Relaxed surfaces of Ba5O4 (I4/m)

Miller indices refer to the conventional cell with roughly a = 9.0 Å, c = 5.7 Å. A slab's termination, or an adsorbate's site, needn't be the most stable one. Unless it was free, the lattice is the bulk crystal's, which may come from another functional.

A (100) slab (20 Ba and 16 O atoms), relaxed in RPBE:
36
Lattice="9.0518 0 0 0 11.387 0 0 0 24.8518" pbc="T T F"
Ba 8.494 0 7.792
Ba 5.999 3.216 8.949
Ba 5.999 8.171 8.949
O 6.279 0 8.955
Ba 3.703 0 9.241
Ba 3.077 5.694 9.342
O 5.651 5.694 9.364
O 3.639 2.726 9.901
O 3.639 8.661 9.901
O 0.566 0 10.107
Ba 1.093 2.721 10.678
Ba 1.093 8.666 10.678
O 1.118 5.694 10.925
Ba 7.231 0 11.271
Ba 7.514 5.694 11.354
O 7.207 2.834 11.483
O 7.207 8.553 11.483
Ba 4.526 2.966 12.426
Ba 4.526 8.421 12.426
O 1.845 2.834 13.369
O 1.845 8.553 13.369
Ba 1.538 5.694 13.497
Ba 1.821 0 13.581
O 7.934 5.694 13.926
Ba 7.959 2.721 14.173
Ba 7.959 8.666 14.173
O 8.486 0 14.745
O 5.413 2.726 14.951
O 5.413 8.661 14.951
O 3.401 5.694 15.488
Ba 5.975 5.694 15.51
Ba 5.349 0 15.611
O 2.773 0 15.897
Ba 3.053 3.216 15.902
Ba 3.053 8.171 15.902
Ba 0.557 0 17.06

A (100) slab with N added as an adsorbate (20 Ba, 1 N and 16 O atoms), relaxed in RPBE with the first 23 atoms held:
37
Lattice="9.0518 0 0 0 11.387 0 0 0 24.8518" pbc="T T F"
Ba 8.494 0 6.542
O 6.279 0 7.705
Ba 5.999 3.216 7.699
Ba 5.999 8.171 7.699
Ba 3.703 0 7.991
Ba 3.077 5.694 8.092
O 5.651 5.694 8.114
O 3.639 2.726 8.651
O 3.639 8.661 8.651
O 0.566 0 8.857
Ba 1.093 2.721 9.428
Ba 1.093 8.666 9.428
O 1.118 5.694 9.675
Ba 7.231 0 10.021
Ba 7.514 5.694 10.104
O 7.207 2.834 10.233
O 7.207 8.553 10.233
Ba 4.526 2.966 11.176
Ba 4.526 8.421 11.176
O 1.845 2.834 12.119
O 1.845 8.553 12.119
Ba 1.538 5.694 12.247
Ba 1.821 0 12.331
O 7.879 5.909 12.648
O 8.327 11.258 12.624
Ba 7.926 8.662 12.836
Ba 8.204 2.474 13.112
O 5.366 8.989 13.536
O 5.424 2.758 13.635
O 3.462 5.828 14.054
Ba 5.918 5.258 14.189
Ba 5.412 0.102 14.276
Ba 3.169 8.352 14.579
O 2.953 11.152 14.645
Ba 2.75 3.159 14.672
N 0.524 2.213 15.265
Ba 0.858 0.169 16.156

A (100) slab (20 Ba and 16 O atoms), relaxed in RPBE with the first 23 atoms held:
36
Lattice="9.0518 0 0 0 11.387 0 0 0 24.8518" pbc="T T F"
Ba 8.494 0 6.542
O 6.279 0 7.705
Ba 5.999 3.216 7.699
Ba 5.999 8.171 7.699
Ba 3.703 0 7.991
Ba 3.077 5.694 8.092
O 5.651 5.694 8.114
O 3.639 2.726 8.651
O 3.639 8.661 8.651
O 0.566 0 8.857
Ba 1.093 2.721 9.428
Ba 1.093 8.666 9.428
O 1.118 5.694 9.675
Ba 7.231 0 10.021
Ba 7.514 5.694 10.104
O 7.207 2.834 10.233
O 7.207 8.553 10.233
Ba 4.526 2.966 11.176
Ba 4.526 8.421 11.176
O 1.845 2.834 12.119
O 1.845 8.553 12.119
Ba 1.538 5.694 12.247
Ba 1.821 0 12.331
O 8.303 0.048 12.539
O 7.963 5.909 12.65
Ba 8.063 2.529 12.813
Ba 7.968 8.703 12.851
O 5.35 8.972 13.628
O 5.486 2.864 13.673
Ba 6.104 5.392 14.248
O 3.527 5.709 14.154
Ba 5.475 0.03 14.351
Ba 3.062 3.198 14.606
Ba 3.179 8.101 14.626
O 2.9 0.338 14.79
Ba 1.491 0.056 16.625

A (411) slab (30 Ba and 24 O atoms), relaxed in r2SCAN+rVV10 with the first 20 atoms held:
54
Lattice="10.3871 0 0 -0.7 10.383 0 0 0 27.2487" pbc="T T F"
Ba -0.064 6.607 11.375
Ba 3.799 1.117 11.887
O 5.209 3.355 12.038
Ba 6.71 5.621 12.355
O 8.197 8.048 12.427
Ba 0 0 12.628
O 1.49 2.335 12.829
Ba 2.977 4.762 12.901
O 4.478 7.028 13.217
Ba 5.888 9.266 13.369
Ba 9.751 3.776 13.88
O 0.774 6.014 14.031
Ba 2.275 8.28 14.348
O 4.462 0.324 14.42
Ba 5.952 2.659 14.621
O 7.442 4.993 14.822
Ba 8.93 7.42 14.894
O 0.043 9.686 15.211
Ba 2.153 1.541 15.362
Ba 5.317 6.435 15.873
Ba 7.512 3.657 6.85
Ba 1.277 6.738 7.958
Ba 4.926 0.333 8.237
O 6.226 2.655 8.441
O 2.567 8.765 8.511
Ba 0.533 10.286 8.68
O -0.422 7.963 9.217
Ba 4.173 3.947 9.289
O 2.98 1.749 9.521
Ba 7.682 8.844 9.802
O 9.651 0.725 10.33
Ba 0.618 3.032 10.312
O 2.166 5.508 10.312
Ba 3.72 7.839 10.549
O 5.2 10.12 10.556
Ba 7.41 2.173 10.694
O 8.988 4.281 11.584
O 6.651 8.76 15.665
Ba 8.93 0.486 16.554
O 0.052 2.922 16.693
Ba 1.532 5.202 16.7
O 6.689 1.934 16.919
O 3.086 7.534 16.937
Ba 4.634 10.01 16.937
Ba 7.957 4.198 17.446
O 2.973 0.91 17.728
O 5.674 5.079 18.032
Ba 1.08 9.095 17.96
Ba 4.719 2.756 18.569
O 2.685 4.276 18.738
O 10.113 0.004 18.808
Ba 1.026 2.325 19.012
Ba 3.976 6.304 19.291
Ba 8.127 9.385 20.399

A (103) slab (30 Ba and 24 O atoms), relaxed in r2SCAN+rVV10:
54
Lattice="8.8084 0 0 -4.4042 13.5 0 0 0 26.2483" pbc="T T F"
Ba 7.333 2.934 7.737
Ba 3.189 1.489 8.143
O 0.75 2.051 8.436
Ba 4.377 13.133 8.404
O 6.335 0.762 8.628
Ba 0.919 11.891 8.895
O -1.729 12.603 9.019
Ba -2.779 10.054 9.332
O 3.535 10.818 9.455
Ba 2.804 8.203 9.672
Ba -0.986 6.489 10.036
O 7.036 3.979 10.12
Ba 4.376 4.945 10.058
O 5.306 7.501 10.184
O 1.812 5.823 10.539
O 3.511 2.313 10.601
Ba 0.993 3.301 10.633
Ba 6.034 1.573 11.016
O 0.839 12.291 11.489
Ba -1.683 13.117 11.509
O -2.602 10.554 11.908
Ba 3.391 11.345 11.928
Ba -0.005 9.724 12.153
O 2.635 8.847 12.288
O -0.876 7.143 12.574
Ba 5.377 8.091 12.639
Ba 1.664 6.412 12.949
Ba 7.144 4.484 13.299
Ba 3.431 2.805 13.609
O 0.876 3.753 13.674
O 6.174 2.049 13.96
Ba 0.005 1.172 14.096
O 2.602 0.342 14.34
Ba 1.013 13.051 14.321
Ba -2.721 11.279 14.74
O 3.565 12.104 14.759
Ba 2.775 9.322 15.232
Ba -0.993 7.594 15.615
O 5.297 8.582 15.647
O 6.996 5.072 15.709
O 3.502 3.395 16.064
O 1.773 6.917 16.128
Ba 0.986 4.406 16.212
Ba 4.433 5.95 16.19
Ba 6.005 2.693 16.576
O 5.274 0.078 16.793
Ba 2.779 0.842 16.916
O -2.675 11.793 17.229
Ba 3.485 12.505 17.353
O 2.473 10.134 17.62
O -0.75 8.844 17.812
Ba 0.027 11.263 17.844
Ba 5.619 9.407 18.105
Ba 1.476 7.962 18.511

A (100) slab (30 Ba and 24 O atoms), relaxed in r2SCAN+rVV10:
54
Lattice="8.8084 0 0 0 11.0833 0 0 0 29.0126" pbc="T T F"
Ba 8.335 11.048 7.82
Ba 5.846 3.073 8.838
Ba 5.912 8.079 8.873
O 6.143 10.88 8.921
O 5.579 5.526 9.308
Ba 3.078 5.662 9.275
Ba 3.53 11.058 9.299
O 3.551 2.625 9.837
O 3.546 8.287 9.873
O 0.699 11.076 10.103
Ba 1.018 2.76 10.467
Ba 1 8.363 10.598
O 1.054 5.566 10.846
O 6.958 2.795 11.249
Ba 7.104 0.01 11.307
Ba 7.231 5.543 11.252
O 7.016 8.275 11.323
Ba 4.357 2.831 12.268
Ba 4.408 8.249 12.31
O 1.652 2.724 13.031
O 1.727 8.351 13.209
Ba 1.659 0.028 13.318
Ba 1.636 5.51 13.296
Ba 7.796 2.79 13.826
Ba 7.819 8.296 13.905
O 7.914 11.07 14.025
O 7.911 5.55 14.093
O 5.301 2.763 14.919
O 5.298 8.326 14.988
Ba 5.394 0.016 15.107
Ba 5.417 5.522 15.187
Ba 2.768 2.803 15.717
Ba 2.745 8.284 15.695
O 2.677 11.045 15.803
O 2.752 5.589 15.982
Ba 8.805 0.064 16.702
Ba 0.047 5.481 16.744
O 6.196 0.038 17.689
Ba 6.108 8.302 17.706
Ba 5.981 2.77 17.761
O 6.255 5.518 17.764
O 3.35 2.746 18.167
Ba 3.404 11.033 18.414
Ba 3.387 5.553 18.545
O 3.705 8.32 18.91
O 0.859 0.026 19.139
O 0.853 5.688 19.176
Ba 1.326 2.651 19.737
O 7.633 2.787 19.704
Ba 0.874 8.338 19.714
Ba 7.301 0.234 20.14
O 7.07 8.516 20.092
Ba 7.367 5.24 20.175
Ba 4.877 8.348 21.193

A (321) slab (25 Ba and 20 O atoms), relaxed in r2SCAN+rVV10 with the first 15 atoms held:
45
Lattice="6.817 0 0 1.1859 14.1075 0 0 0 26.261" pbc="T T F"
Ba 1.284 3.791 11.353
O 5.733 12.654 11.562
Ba 2.284 7.519 11.655
Ba 3.466 11.132 12.371
O 6.835 5.997 12.464
Ba 3.281 0.752 12.673
O 1.179 9.731 12.914
Ba 4.565 4.543 13.13
O 2.319 13.463 13.347
Ba 5.848 8.334 13.588
O 2.294 3.09 13.797
Ba 6.849 12.062 13.89
Ba 6.845 1.568 14.606
O 4.582 10.54 14.699
Ba 1.028 5.295 14.908
Ba 1.256 6.185 7.741
Ba 0.613 2.093 7.884
Ba 2.596 9.887 8.193
O 6.957 4.385 9.011
O 5.558 1.104 9.115
Ba 4.775 13.477 9.074
Ba 4.267 3.207 9.293
O 1.066 8.062 9.381
O 3.827 11.163 9.685
O 2.132 1.465 9.874
Ba 5.554 6.564 10.141
Ba 6.191 10.228 10.285
Ba 1.207 13.966 10.812
O 3.44 5.167 10.897
O 4.677 8.614 11.482
O 4.452 0.472 14.779
O 5.689 3.919 15.364
Ba 2.291 9.227 15.449
Ba 4.124 12.966 15.976
Ba 3.575 2.522 16.12
O 6.997 7.621 16.387
O 6.488 12.03 16.576
O 1.246 1.024 16.88
Ba 4.862 5.879 16.968
O 3.572 7.982 17.146
O 2.172 4.701 17.25
Ba 5.54 9.716 17.187
Ba 7.719 13.307 18.068
Ba 1.699 6.993 18.377
Ba 1.056 2.901 18.52

A (101) slab (15 Ba and 12 O atoms), relaxed in r2SCAN+rVV10:
27
Lattice="6.817 0 0 1.1262 6.7233 0 0 0 28.8364" pbc="T T F"
Ba 6.925 3.988 7.904
Ba 3.642 1.567 8.762
O 5.875 6.034 8.893
O 2.032 4.238 9.448
Ba 0.169 0.156 9.607
O 5.709 2.619 9.902
Ba 4.326 4.932 10.557
O 2.435 0.889 11.013
Ba 1.102 3.142 11.558
Ba 4.511 1.644 12.577
O 3.402 4.01 13.078
Ba 2.404 6.527 13.557
O 6.792 2.29 14.034
Ba 5.691 4.817 14.418
O 3.463 0.62 14.803
Ba 2.16 3.107 15.28
O 1.163 5.624 15.759
Ba 5.745 1.266 16.26
Ba 3.463 6.492 17.279
O 1.003 2.022 17.824
Ba 7.055 4.701 18.279
O 4.546 0.292 18.934
Ba 3.269 2.754 19.229
O 2.533 5.395 19.389
O 5.506 3.6 19.944
Ba 6.613 1.343 20.074
Ba 4.457 5.646 20.932

A (110) slab (30 Ba and 24 O atoms), relaxed in r2SCAN+rVV10 with the first 28 atoms held:
54
Lattice="6.817 0 0 2.3121 10.1265 0 0 0 34.4854" pbc="T T F"
O 3.421 1.522 12.889
Ba 2.154 3.991 12.865
O 7.985 6.585 12.889
Ba 6.719 9.054 12.865
Ba 5.691 2.532 14.128
Ba 3.438 7.595 14.128
Ba 2.41 1.072 15.392
O 1.144 3.542 15.368
Ba 6.975 6.135 15.392
O 5.709 8.605 15.368
O 4.558 2.028 16.613
O 2.306 7.091 16.613
Ba 3.41 4.55 16.766
Ba 7.975 9.613 16.766
Ba 6.845 3.045 17.719
Ba 4.592 8.108 17.719
O 1.133 0.504 17.872
O 5.697 5.567 17.872
Ba 3.281 1.459 19.094
O 2.294 4.053 19.117
Ba 7.845 6.523 19.094
O 6.859 9.117 19.117
Ba 0 0 20.357
Ba 4.565 5.063 20.357
O 2.27 1.01 21.597
Ba 1.284 3.604 21.62
O 6.835 6.073 21.597
Ba 5.848 8.667 21.62
Ba 0.65 0.412 7.857
Ba 6.644 8.237 8.421
Ba 1.871 4.138 8.698
O 2.136 1.604 9.303
O 7.343 6.218 9.433
O 8.266 9.731 9.824
Ba 4.553 2.054 10.37
O 3.421 4.569 10.615
Ba 2.618 7.171 10.586
Ba 5.85 5.514 11.344
Ba 1.213 0.663 11.459
O 6.698 3.023 11.824
O 4.611 8.182 11.914
O 7.956 9.54 22.571
O 3.558 4.572 22.661
Ba 2.225 6.932 23.027
Ba 4.405 2.081 23.142
Ba 0.82 0.423 23.9
O 6.835 3.026 23.871
Ba 5.702 5.541 24.116
O 4.301 7.991 24.661
O 2.912 1.376 25.052
O 8.119 5.99 25.182
Ba 1.567 3.457 25.787
Ba 5.923 9.484 26.064
Ba 2.789 7.183 26.629

A (110) slab (40 Ba and 32 O atoms), relaxed in r2SCAN+rVV10 with the first 26 atoms held:
72
Lattice="6.817 0 0 2.3121 10.1265 0 0 0 40.7139" pbc="T T F"
O 4.558 2.028 16.613
O 2.306 7.091 16.613
Ba 3.41 4.55 16.766
Ba 7.975 9.613 16.766
Ba 6.845 3.045 17.719
Ba 4.592 8.108 17.719
O 1.133 0.504 17.872
O 5.697 5.567 17.872
Ba 3.281 1.459 19.094
O 2.294 4.053 19.117
Ba 7.845 6.523 19.094
O 6.859 9.117 19.117
Ba 0 0 20.357
Ba 4.565 5.063 20.357
O 2.27 1.01 21.597
Ba 1.284 3.604 21.62
O 6.835 6.073 21.597
Ba 5.848 8.667 21.62
O 3.432 4.559 22.842
O 7.996 9.623 22.842
Ba 4.537 2.018 22.995
Ba 2.284 7.081 22.995
Ba 1.154 0.513 23.948
Ba 5.719 5.577 23.948
O 6.823 3.036 24.101
O 4.571 8.099 24.101
Ba 0.777 0.47 7.792
Ba 6.833 8.2 8.204
Ba 2.018 4.209 8.575
O 2.174 1.712 9.28
O 7.443 6.231 9.362
O 8.368 9.733 9.687
Ba 4.612 2.02 10.3
O 3.503 4.627 10.539
Ba 2.687 7.249 10.545
Ba 5.881 5.521 11.224
Ba 1.258 0.685 11.418
O 6.698 3.064 11.802
O 4.566 8.241 11.977
O 3.487 1.515 12.736
Ba 2.167 4.036 12.692
Ba 6.737 9.002 12.81
O 8.092 6.636 12.882
Ba 5.664 2.569 14.079
Ba 3.468 7.6 14.186
Ba 2.439 1.105 15.346
O 5.792 8.642 15.324
O 1.173 3.543 15.372
Ba 7.019 6.119 15.352
O 3.392 1.52 25.342
Ba 2.125 3.958 25.367
O 7.902 6.548 25.39
Ba 6.674 9.071 25.362
Ba 3.408 7.589 26.528
Ba 5.717 2.494 26.635
O 5.602 8.553 27.831
Ba 6.957 6.188 27.904
Ba 2.397 1.027 28.022
O 1.077 3.548 27.978
O 2.31 6.949 28.737
O 4.683 1.999 28.912
Ba 3.306 4.378 29.296
Ba 7.813 9.669 29.49
O 1.062 0.437 30.175
Ba 4.19 7.94 30.169
Ba 6.769 3.043 30.414
O 5.325 5.456 31.027
O 2.39 3.351 31.433
O 6.25 8.959 31.352
Ba 2.546 0.854 32.139
Ba 6.861 6.99 32.51
Ba 3.788 4.594 32.922

A (112) slab (25 Ba and 20 O atoms), relaxed in r2SCAN+rVV10:
45
Lattice="6.817 0 0 0 12.4569 0 0 0 28.8453" pbc="T T F"
Ba 4.172 1.111 7.92
Ba 5.886 9.084 8.714
O 4.917 11.377 8.818
Ba 0.477 12.352 9.201
O 5.999 2.046 9.301
Ba 1.111 3.55 9.748
O 2.566 1.35 10.047
O 1.093 9.787 10.054
Ba 2.444 7.439 10.385
Ba 3.377 11.097 10.79
O 4.631 8.703 11.103
O 3.386 5.069 11.213
Ba 4.532 2.68 11.316
Ba 5.678 6.202 11.666
O 0.075 3.742 12.309
Ba 0.022 9.767 12.408
O 1.305 7.49 12.734
Ba 1.301 1.278 12.957
Ba 2.146 5.004 13.38
O 2.276 11.19 13.534
O 3.453 2.445 13.913
Ba 3.403 8.843 13.993
Ba 4.565 0 14.423
Ba 5.726 3.614 14.852
O 5.676 10.012 14.932
O 0.036 1.267 15.312
Ba 0.166 7.453 15.465
Ba 1.011 11.179 15.888
O 1.007 4.967 16.111
Ba 2.29 2.69 16.438
O 2.237 8.715 16.536
Ba 3.451 6.255 17.179
Ba 4.597 9.777 17.529
O 5.743 7.388 17.632
O 4.498 3.754 17.742
Ba 5.752 1.36 18.055
Ba 6.685 5.018 18.46
O 1.219 2.67 18.791
O 6.563 11.107 18.798
Ba 1.201 8.907 19.098
O 3.13 10.411 19.545
Ba 1.835 0.105 19.644
O 4.212 1.08 20.028
Ba 3.244 3.373 20.132
Ba 4.957 11.346 20.925

A (310) slab (20 Ba and 16 O atoms), relaxed in r2SCAN+rVV10 with the first 18 atoms held:
36
Lattice="5.5416 0 0 2.7708 13.9273 0 0 0 24.4339" pbc="T T F"
Ba 5.542 5.521 10.685
Ba 5.542 0.139 10.774
O 5.542 2.788 10.816
O 2.771 5.569 10.833
O 5.542 8.365 10.827
Ba 5.542 11.142 10.824
O 5.542 13.919 10.822
Ba 2.771 8.218 10.874
Ba 2.771 2.835 10.963
Ba 5.542 13.877 13.471
O 2.771 2.794 13.612
Ba 2.771 5.571 13.61
O 2.771 8.348 13.607
Ba 5.542 8.495 13.56
O 5.542 11.144 13.601
O 2.771 13.925 13.618
Ba 5.542 2.647 13.66
Ba 2.771 11.192 13.748
Ba 2.771 11.095 7.742
Ba 2.771 5.8 7.912
Ba 5.542 2.805 8.025
Ba 5.542 8.45 8.118
Ba 5.542 13.677 8.061
O 5.542 5.456 8.22
O 5.542 11.088 8.243
O 2.771 8.33 8.275
O 2.771 13.725 8.26
O 5.542 2.987 16.174
O 2.771 5.624 16.191
O 5.542 8.383 16.159
O 2.771 11.257 16.214
Ba 2.771 8.263 16.316
Ba 2.771 3.036 16.373
Ba 2.771 13.908 16.409
Ba 5.542 10.913 16.522
Ba 5.542 5.618 16.692

A (210) slab (30 Ba and 24 O atoms), relaxed in r2SCAN+rVV10 with the first 21 atoms held:
54
Lattice="5.5416 0 0 0 19.6961 0 0 0 27.2536" pbc="T T F"
O 0 5.129 11.449
Ba 2.771 4.977 11.475
Ba 0 7.878 11.839
O 0 10.628 12.23
Ba 2.771 10.78 12.203
O 2.771 13.397 12.619
Ba 0 13.423 12.772
Ba 2.771 16.121 12.877
O 0 16.147 13.029
Ba 0 18.764 13.445
O 2.771 18.916 13.418
Ba 2.771 1.97 13.809
O 2.771 4.719 14.199
Ba 0 4.872 14.173
O 0 7.488 14.588
Ba 2.771 7.514 14.741
Ba 0 10.212 14.846
O 2.771 10.238 14.999
Ba 2.771 12.855 15.414
O 0 13.008 15.388
Ba 0 15.757 15.778
Ba 0 0.424 7.781
Ba 2.771 3.33 7.829
O 0 2.864 8.393
Ba 0 5.687 8.764
Ba 2.771 8.332 8.771
O 2.771 5.527 8.925
O 0 8.262 9.285
Ba 0 10.826 9.476
O 2.771 10.851 9.656
Ba 2.771 13.8 9.841
Ba 0 16.678 10.222
O 0 19.334 10.233
O 2.771 16.385 10.452
Ba 2.771 19.331 10.706
Ba 0 2.425 10.911
O 2.771 2.292 11.284
O 0 18.44 16.05
Ba 2.771 18.727 16.184
O 0 4.5 16.726
Ba 2.771 4.367 16.905
O 2.771 1.637 17.027
Ba 0 1.724 16.955
O 2.771 7.156 17.177
Ba 0 6.877 17.504
Ba 2.771 9.857 17.786
O 2.771 12.577 17.927
Ba 0 12.744 18.154
O 0 15.222 18.299
O 2.771 17.995 18.69
Ba 2.771 15.305 18.801
Ba 0 17.9 18.888
O 0 0.638 19.123
Ba 2.771 0.782 19.507

A (510) slab (60 Ba and 48 O atoms), relaxed in r2SCAN+rVV10 with the first 38 atoms held:
108
Lattice="11.0833 0 0 2.7708 22.4571 0 0 0 26.1648" pbc="T T F"
Ba 5.542 17.275 11.355
Ba 11.083 17.275 11.355
O 5.542 14.52 11.702
O 11.083 14.52 11.702
Ba 2.771 14.379 11.767
Ba 8.312 14.379 11.767
Ba 5.542 11.68 11.914
Ba 11.083 11.68 11.914
O 2.771 11.745 12.055
O 8.312 11.745 12.055
O 5.542 8.984 12.383
O 11.083 8.984 12.383
Ba 2.771 9.05 12.523
Ba 8.312 9.05 12.523
O 2.771 6.21 12.736
O 8.312 6.21 12.736
Ba 5.542 6.35 12.67
Ba 11.083 6.35 12.67
Ba 2.771 3.455 13.082
Ba 8.312 3.455 13.082
O 2.771 0.7 13.429
O 8.312 0.7 13.429
Ba 5.542 0.559 13.495
Ba 11.083 0.559 13.495
Ba 5.542 20.317 13.642
Ba 11.083 20.317 13.642
O 2.771 20.383 13.782
O 8.312 20.383 13.782
O 5.542 17.621 14.11
O 11.083 17.621 14.11
Ba 2.771 17.687 14.25
Ba 8.312 17.687 14.25
Ba 5.542 14.988 14.398
Ba 11.083 14.988 14.398
O 2.771 14.847 14.463
O 8.312 14.847 14.463
Ba 2.771 12.092 14.81
Ba 8.312 12.092 14.81
Ba 2.788 21.982 7.709
Ba 8.268 16.583 8.282
Ba 2.777 16.94 8.296
Ba 5.765 19.387 8.297
Ba 10.799 19.369 8.287
O 2.918 19.596 8.433
O 8.328 19.051 8.705
O 5.537 16.862 8.808
O 11.169 16.88 8.811
Ba 5.471 14.207 9.008
Ba 11.145 14.238 9.002
Ba 2.76 11.569 9.122
Ba 8.322 11.591 9.115
O 2.777 14.129 9.185
O 8.324 14.095 9.201
O 5.523 11.356 9.475
O 11.103 11.351 9.479
Ba 5.546 8.621 9.581
Ba 11.082 8.606 9.588
Ba 5.522 3.013 9.91
Ba 11.077 3.128 9.933
Ba 2.82 5.682 10.032
Ba 8.257 5.675 10.032
O 11.09 0.354 10.116
O 5.544 5.895 10.127
O 11.088 5.913 10.245
O 2.79 3.164 10.469
O 8.377 3.159 10.467
Ba 2.82 0.529 10.666
Ba 8.258 0.532 10.655
O 5.545 0.62 10.838
O 5.577 20.082 10.932
O 11.055 20.075 10.912
Ba 2.771 20.201 10.917
Ba 8.308 20.314 10.891
Ba 11.083 9.165 15.247
O 8.277 9.284 15.232
O 5.539 6.29 15.327
Ba 5.546 9.053 15.273
O 2.799 9.292 15.253
Ba 2.825 6.378 15.51
Ba 8.263 6.38 15.499
O 8.293 3.746 15.696
O 2.706 3.751 15.698
O 11.078 0.997 15.92
O 5.539 1.015 16.037
O 11.077 6.556 16.049
Ba 2.826 1.235 16.133
Ba 8.263 1.228 16.133
Ba 11.09 3.782 16.232
Ba 5.562 3.897 16.255
Ba 8.309 20.746 16.584
Ba 2.772 20.761 16.577
O 2.751 18.016 16.686
O 8.331 18.011 16.69
O 11.077 15.238 16.98
O 5.531 15.272 16.964
Ba 5.532 17.776 17.049
Ba 11.094 17.798 17.043
Ba 2.709 15.128 17.163
Ba 8.383 15.16 17.157
O 2.685 12.487 17.354
O 8.318 12.505 17.357
O 5.526 10.316 17.46
O 10.937 9.771 17.732
Ba 3.055 9.998 17.878
Ba 8.089 9.98 17.868
Ba 11.077 12.427 17.869
Ba 5.586 12.784 17.883
Ba 11.066 7.385 18.456

A (210) slab (30 Ba and 24 O atoms), relaxed in r2SCAN+rVV10 with the first 20 atoms held:
54
Lattice="5.5416 0 0 0 19.6961 0 0 0 27.5126" pbc="T T F"
Ba 2.771 3.575 11.734
Ba 0 6.273 11.839
O 2.771 6.299 11.992
Ba 2.771 8.916 12.407
O 0 9.068 12.381
Ba 0 11.818 12.772
Ba 2.771 14.72 13.136
O 0 14.567 13.162
O 2.771 17.336 13.551
Ba 0 17.362 13.704
Ba 2.771 0.364 13.809
O 0 0.39 13.961
Ba 0 3.007 14.377
O 2.771 3.16 14.351
Ba 2.771 5.909 14.741
O 2.771 8.658 15.131
Ba 0 8.811 15.105
O 0 11.427 15.521
Ba 2.771 11.454 15.673
Ba 0 14.151 15.778
Ba 0 18.627 7.635
O 2.771 18.645 8.227
O 0 1.23 8.629
Ba 2.771 1.293 8.591
Ba 0 4.036 8.751
Ba 2.771 6.984 9.137
O 0 6.713 9.414
Ba 0 9.516 9.698
Ba 2.771 12.175 9.678
O 2.771 9.434 9.848
O 0 12.098 10.215
Ba 0 14.639 10.391
Ba 2.771 17.495 10.437
O 2.771 14.689 10.646
Ba 0 0.901 11.208
O 2.771 0.935 11.23
O 0 3.588 11.277
O 2.771 14.139 16.236
O 0 16.792 16.283
Ba 2.771 16.825 16.305
O 0 3.037 16.867
Ba 0 0.232 17.076
Ba 2.771 3.087 17.122
O 2.771 5.629 17.298
O 0 8.293 17.665
Ba 0 5.552 17.835
Ba 2.771 8.21 17.815
O 2.771 11.014 18.098
Ba 0 10.743 18.376
Ba 2.771 13.69 18.762
Ba 0 16.433 18.922
O 2.771 16.497 18.883
O 0 18.778 19.285
Ba 2.771 18.796 19.877
